Relaxed crystal structures

Ni2GaAs (P21/c), relaxed in r2SCAN:
{"group": "P2_1/c", "cell": {"a": 7.017, "b": 5.748, "c": 5.32, "beta": 90.3}, "sites": [["Ni", "4e", 0.1088, 0.1966, 0.4934], ["Ni", "4e", 0.3624, 0.6883, 0.0048], ["Ga", "4e", 0.3801, 0.1052, 0.1947], ["As", "4e", 0.1354, 0.5759, 0.3091]]}

Tm2GaTe (Cmcm), relaxed in r2SCAN:
{"group": "Cmcm", "cell": {"a": 4.284, "b": 22.932, "c": 4.094}, "sites": [["Tm", "4c", 0, 0.0607, 0.25], ["Tm", "4c", 0, 0.3357, 0.25], ["Ga", "4c", 0, 0.462, 0.25], ["Te", "4c", 0, 0.1939, 0.25]]}

GaAlAs2 (R3m), relaxed in PBEsol:
{"group": "R3m", "cell": {"a": 4.009, "c": 19.624}, "sites": [["Ga", "3a", 0, 0, 0], ["Al", "3a", 0, 0, 0.4996], ["As", "3a", 0, 0, 0.125], ["As", "3a", 0, 0, 0.6249]]}
